Relaxed structures from a DFT study of Y in place of Al paired with O in place of N at the 180° domain wall on (10-10) in wurtzite AlN

They can include metastable forms and reference structures, such as a clean host or a free molecule. Learned potentials proposed many of the starting structures, and made any amorphous part.

The defect with the wall at one place (Al107N107OY, charge +1), relaxed in r2SCAN+rVV10:
216
Lattice="9.9454 0 0 0 9.3111 0 -0.0006 1.5534 24.2525" pbc="T T T"
N 2.731 2.241 0.941
Al 4.649 2.242 0.944
N 7.701 2.242 0.939
Al 9.621 2.241 0.938
N 2.731 5.347 0.94
Al 4.649 5.347 0.944
N 7.701 5.347 0.939
Al 9.621 5.347 0.938
N 2.73 8.449 0.942
Al 4.649 8.45 0.945
N 7.701 8.45 0.94
Al 9.621 8.449 0.941
N 0.26 0.691 1.805
Al 2.147 0.69 1.796
N 5.232 0.69 1.813
Al 7.119 0.691 1.796
N 0.26 3.794 1.798
Al 2.147 3.794 1.792
N 5.233 3.794 1.81
Al 7.118 3.794 1.794
N 0.26 6.897 1.806
Al 2.147 6.898 1.796
N 5.233 6.898 1.813
Al 7.119 6.898 1.797
N 2.737 0.691 3.598
Al 4.631 0.691 3.599
N 7.71 0.691 3.6
Al 9.605 0.692 3.59
N 2.739 3.794 3.592
Al 4.631 3.794 3.596
N 7.708 3.794 3.596
Al 9.603 3.794 3.579
N 2.737 6.898 3.598
Al 4.631 6.898 3.599
N 7.71 6.898 3.6
Al 9.605 6.896 3.59
N 0.25 2.25 4.473
Al 2.149 2.245 4.476
N 5.223 2.243 4.492
Al 7.119 2.244 4.479
N 0.25 5.339 4.473
Al 2.149 5.343 4.476
N 5.223 5.346 4.492
Al 7.119 5.345 4.48
N 0.251 8.45 4.477
Al 2.148 8.45 4.479
N 5.222 8.45 4.496
Al 7.12 8.45 4.481
Al 9.601 2.258 6.248
Al 9.601 5.33 6.248
N 2.737 2.248 6.275
Al 4.631 2.245 6.273
N 7.704 2.246 6.284
N 2.737 5.341 6.275
Al 4.631 5.343 6.274
N 7.704 5.343 6.284
N 2.731 8.45 6.284
Al 4.628 8.45 6.277
N 7.708 8.45 6.286
Al 9.608 8.45 6.255
N 0.243 0.714 7.121
N 0.243 6.875 7.121
Al 2.139 0.7 7.152
N 5.223 0.691 7.18
Al 7.115 0.693 7.157
N 0.245 3.794 7.174
Al 2.144 3.794 7.165
N 5.217 3.794 7.184
Al 7.112 3.794 7.168
Al 2.139 6.889 7.152
N 5.223 6.898 7.18
Al 7.116 6.896 7.157
Al 9.612 0.712 8.889
Al 9.612 6.878 8.889
N 2.736 0.715 8.953
Al 4.612 0.714 8.954
N 7.698 0.677 8.988
N 2.721 3.795 8.97
Al 4.62 3.795 8.965
N 7.706 3.795 8.972
Al 9.605 3.795 8.96
N 2.736 6.874 8.953
Al 4.612 6.875 8.954
N 7.698 6.912 8.988
N 0.317 8.45 9.614
Al 7.106 2.248 9.848
Al 7.106 5.341 9.848
Al 2.171 8.45 9.787
Al 7.005 8.45 9.77
N 0.23 2.233 9.871
Al 2.133 2.246 9.86
N 5.218 2.245 9.872
Al 2.133 5.343 9.86
N 5.218 5.344 9.872
N 0.23 5.356 9.871
N 5.151 8.45 9.873
N 7.701 2.215 11.652
N 2.743 2.265 11.651
Al 4.611 2.267 11.661
Al 9.602 2.285 11.681
N 2.743 5.324 11.651
Al 4.611 5.322 11.661
Al 9.602 5.304 11.681
N 7.701 5.375 11.652
N 2.626 8.45 11.662
Al 4.54 8.45 11.671
O 7.42 8.45 11.656
Y 9.643 8.45 11.671
Al 2.137 3.795 12.541
N 5.228 3.795 12.54
Al 7.138 3.795 12.535
N 0.216 3.795 12.553
Al 2.199 6.841 12.587
Al 7.003 6.834 12.554
N 5.13 6.899 12.55
N 5.13 10.002 12.55
Al 2.199 10.06 12.587
Al 7.003 10.067 12.554
N 0.315 0.895 12.671
N 0.315 6.694 12.671
Al 0.332 3.795 14.44
N 2.254 3.795 14.416
Al 5.327 3.795 14.429
N 7.25 3.795 14.403
N 7.213 6.905 14.388
N 7.213 9.996 14.388
Al 0.398 6.858 14.504
N 2.317 6.899 14.459
Al 5.27 6.899 14.454
Al 0.398 10.043 14.504
N 2.317 10.003 14.459
Al 5.27 10.002 14.454
Al 7.819 2.241 15.287
Al 2.854 2.262 15.312
N 4.74 2.257 15.303
N 9.702 2.257 15.336
Al 2.855 5.329 15.313
N 4.74 5.333 15.303
Al 7.82 5.349 15.287
N 9.702 5.333 15.336
Al 2.862 8.451 15.329
N 4.741 8.451 15.317
Al 7.817 8.451 15.278
N 9.715 8.45 15.282
N 2.255 2.249 17.097
Al 5.334 2.246 17.105
N 7.226 2.241 17.075
Al 0.359 2.253 17.124
Al 0.359 5.337 17.124
N 2.255 5.342 17.097
Al 5.334 5.344 17.105
N 7.226 5.349 17.075
Al 0.355 8.451 17.107
N 2.249 8.451 17.102
Al 5.341 8.451 17.111
N 7.236 8.451 17.07
Al 2.844 3.795 17.999
N 4.741 3.795 17.985
Al 7.812 3.795 17.982
N 9.708 3.795 18.003
Al 2.842 6.897 17.992
N 4.741 6.898 17.98
Al 7.816 6.898 17.981
N 9.712 6.899 17.984
Al 2.842 10.005 17.992
N 4.741 10.003 17.98
Al 7.816 10.004 17.98
N 9.712 10.002 17.983
Al 0.353 3.795 19.793
N 2.251 3.795 19.78
Al 5.327 3.795 19.783
N 7.223 3.795 19.768
Al 0.354 6.9 19.783
N 2.252 6.898 19.776
Al 5.327 6.898 19.78
N 7.224 6.899 19.765
Al 0.354 10.002 19.783
N 2.252 10.004 19.775
Al 5.327 10.004 19.78
N 7.224 10.002 19.765
Al 2.844 2.243 20.668
N 4.737 2.243 20.665
Al 7.815 2.243 20.66
N 9.709 2.241 20.668
Al 2.843 5.348 20.668
N 4.737 5.348 20.665
Al 7.815 5.348 20.66
N 9.709 5.35 20.668
Al 2.843 8.451 20.665
N 4.738 8.451 20.663
Al 7.816 8.451 20.66
N 9.709 8.451 20.665
N 7.215 2.243 22.449
N 7.215 5.348 22.449
N 7.215 8.451 22.448
Al 0.356 2.242 22.465
N 2.243 2.243 22.455
Al 5.329 2.243 22.464
Al 0.356 5.348 22.465
N 2.243 5.348 22.455
Al 5.329 5.348 22.464
Al 0.356 8.451 22.463
N 2.243 8.451 22.452
Al 5.329 8.451 22.463
Al 2.827 3.795 23.318
N 4.747 3.795 23.322
Al 7.798 3.795 23.314
N 9.717 3.795 23.318
Al 2.828 6.9 23.317
N 4.747 6.9 23.321
Al 7.798 6.9 23.314
N 9.717 6.901 23.319
Al 2.827 10.002 23.318
N 4.747 10.002 23.322
Al 7.799 10.003 23.315
N 9.717 10.002 23.321

The defect with the wall at one place (Al107N107OY, charge +1), relaxed in r2SCAN+rVV10:
216
Lattice="9.9454 0 0 0 9.3111 0 -0.0006 1.5534 24.2525" pbc="T T T"
N 2.732 2.241 0.939
Al 4.651 2.242 0.943
N 7.703 2.242 0.94
Al 9.622 2.241 0.939
N 2.732 5.347 0.939
Al 4.651 5.347 0.943
N 7.703 5.346 0.94
Al 9.622 5.347 0.94
N 2.732 8.45 0.941
Al 4.651 8.45 0.944
N 7.703 8.45 0.941
Al 9.622 8.449 0.943
N 0.262 0.691 1.806
Al 2.149 0.69 1.795
N 5.234 0.69 1.812
Al 7.12 0.691 1.798
N 0.262 3.794 1.799
Al 2.149 3.794 1.792
N 5.234 3.794 1.81
Al 7.12 3.794 1.795
N 0.262 6.897 1.807
Al 2.148 6.898 1.796
N 5.234 6.898 1.812
Al 7.12 6.898 1.798
N 2.739 0.691 3.598
Al 4.633 0.691 3.598
N 7.711 0.691 3.601
Al 9.607 0.692 3.591
N 2.741 3.794 3.592
Al 4.634 3.794 3.596
N 7.71 3.794 3.598
Al 9.604 3.794 3.58
N 2.739 6.898 3.598
Al 4.633 6.898 3.599
N 7.711 6.898 3.601
Al 9.606 6.896 3.591
N 0.252 2.25 4.474
Al 2.151 2.245 4.476
N 5.225 2.243 4.493
Al 7.121 2.243 4.482
N 0.252 5.339 4.474
Al 2.151 5.343 4.476
N 5.225 5.346 4.493
Al 7.121 5.345 4.482
N 0.253 8.45 4.478
Al 2.15 8.45 4.479
N 5.224 8.45 4.496
Al 7.122 8.45 4.483
Al 9.603 2.259 6.249
Al 9.603 5.33 6.249
N 2.739 2.248 6.275
Al 4.633 2.245 6.274
N 7.706 2.246 6.287
N 2.739 5.341 6.275
Al 4.633 5.343 6.274
N 7.706 5.343 6.287
N 2.733 8.45 6.284
Al 4.631 8.45 6.277
N 7.711 8.45 6.289
Al 9.61 8.45 6.256
N 0.245 0.714 7.123
N 0.245 6.874 7.123
Al 2.142 0.7 7.153
N 5.226 0.691 7.181
Al 7.118 0.693 7.162
N 0.246 3.794 7.178
Al 2.147 3.794 7.167
N 5.219 3.794 7.184
Al 7.114 3.794 7.174
Al 2.142 6.889 7.153
N 5.226 6.897 7.181
Al 7.118 6.896 7.162
Al 9.613 0.712 8.889
Al 9.613 6.877 8.889
N 2.739 0.716 8.952
Al 4.615 0.714 8.952
N 7.7 0.676 8.994
N 2.724 3.795 8.97
Al 4.622 3.795 8.964
N 7.708 3.795 8.978
Al 9.606 3.794 8.963
N 2.739 6.873 8.952
Al 4.615 6.875 8.952
N 7.7 6.913 8.994
N 0.323 8.45 9.61
Al 2.177 8.45 9.789
Al 7.006 8.45 9.785
N 0.232 2.232 9.876
Al 2.138 2.246 9.864
N 5.221 2.245 9.871
Al 7.112 2.247 9.861
Al 2.138 5.343 9.864
N 5.221 5.344 9.871
Al 7.112 5.342 9.861
N 0.232 5.357 9.876
N 5.151 8.45 9.872
N 7.696 2.215 11.665
N 2.739 2.263 11.654
Al 4.615 2.263 11.654
Al 9.61 2.286 11.683
N 2.739 5.326 11.654
Al 4.615 5.326 11.654
Al 9.61 5.303 11.683
N 7.696 5.374 11.665
N 2.62 8.45 11.663
Al 4.548 8.45 11.666
O 7.414 8.45 11.665
Y 9.644 8.45 11.658
N 0.237 3.795 12.581
Al 2.131 3.795 12.567
N 5.227 3.795 12.565
Al 7.114 3.795 12.565
Al 2.176 6.84 12.602
Al 7.002 6.833 12.6
N 5.149 6.899 12.566
N 5.149 10.001 12.566
Al 2.176 10.06 12.602
Al 7.002 10.067 12.6
N 0.322 0.891 12.699
N 0.322 6.698 12.699
N 7.716 3.795 14.346
N 7.709 6.909 14.325
N 7.709 9.992 14.325
N 2.733 3.795 14.359
Al 4.626 3.795 14.373
Al 9.606 3.795 14.392
N 2.745 6.894 14.391
Al 4.614 6.897 14.403
Al 9.61 6.855 14.434
N 2.745 10.007 14.391
Al 4.614 10.004 14.403
Al 9.61 10.046 14.434
N 5.222 2.246 15.228
Al 7.136 2.249 15.235
N 5.222 5.344 15.228
Al 7.136 5.341 15.235
N 0.224 8.45 15.237
Al 2.151 8.45 15.245
N 5.222 8.45 15.231
Al 7.134 8.45 15.236
N 0.226 2.268 15.294
Al 2.148 2.251 15.256
N 0.226 5.322 15.294
Al 2.148 5.338 15.256
N 2.268 2.247 17.122
Al 5.318 2.244 17.12
N 7.24 2.242 17.1
N 2.268 5.344 17.122
Al 5.318 5.346 17.12
N 7.24 5.349 17.1
Al 0.34 8.451 17.134
N 2.257 8.451 17.111
Al 5.32 8.451 17.122
N 7.244 8.451 17.099
Al 0.348 2.252 17.16
Al 0.348 5.338 17.16
Al 2.852 3.795 17.988
N 4.739 3.795 17.979
Al 7.818 3.795 17.979
N 9.701 3.795 18.013
Al 2.846 6.9 17.98
N 4.735 6.9 17.976
Al 7.82 6.898 17.978
N 9.705 6.9 17.991
Al 2.846 10.001 17.98
N 4.735 10.002 17.976
Al 7.82 10.003 17.978
N 9.705 10.001 17.991
Al 0.358 3.795 19.801
N 2.255 3.795 19.777
Al 5.33 3.795 19.783
N 7.224 3.795 19.768
Al 0.358 6.901 19.79
N 2.254 6.9 19.771
Al 5.329 6.899 19.78
N 7.224 6.899 19.766
Al 0.358 10.001 19.79
N 2.254 10.002 19.771
Al 5.329 10.003 19.78
N 7.224 10.003 19.766
Al 2.844 2.242 20.663
N 4.739 2.243 20.661
Al 7.815 2.243 20.66
N 9.711 2.24 20.669
Al 2.844 5.348 20.663
N 4.739 5.348 20.661
Al 7.815 5.348 20.66
N 9.711 5.35 20.669
Al 2.844 8.451 20.662
N 4.739 8.451 20.66
Al 7.815 8.451 20.659
N 9.71 8.451 20.667
N 7.216 2.243 22.449
N 7.216 5.348 22.449
N 7.216 8.451 22.449
Al 0.358 2.242 22.467
N 2.244 2.243 22.452
Al 5.33 2.243 22.462
Al 0.358 5.349 22.467
N 2.244 5.348 22.452
Al 5.33 5.348 22.462
Al 0.357 8.451 22.465
N 2.244 8.451 22.451
Al 5.33 8.451 22.462
Al 2.829 3.795 23.315
N 4.748 3.795 23.319
Al 7.799 3.795 23.314
N 9.719 3.795 23.319
Al 2.829 6.9 23.316
N 4.748 6.9 23.32
Al 7.799 6.9 23.315
N 9.718 6.9 23.32
Al 2.829 10.003 23.317
N 4.748 10.003 23.32
Al 7.8 10.003 23.316
N 9.719 10.002 23.322
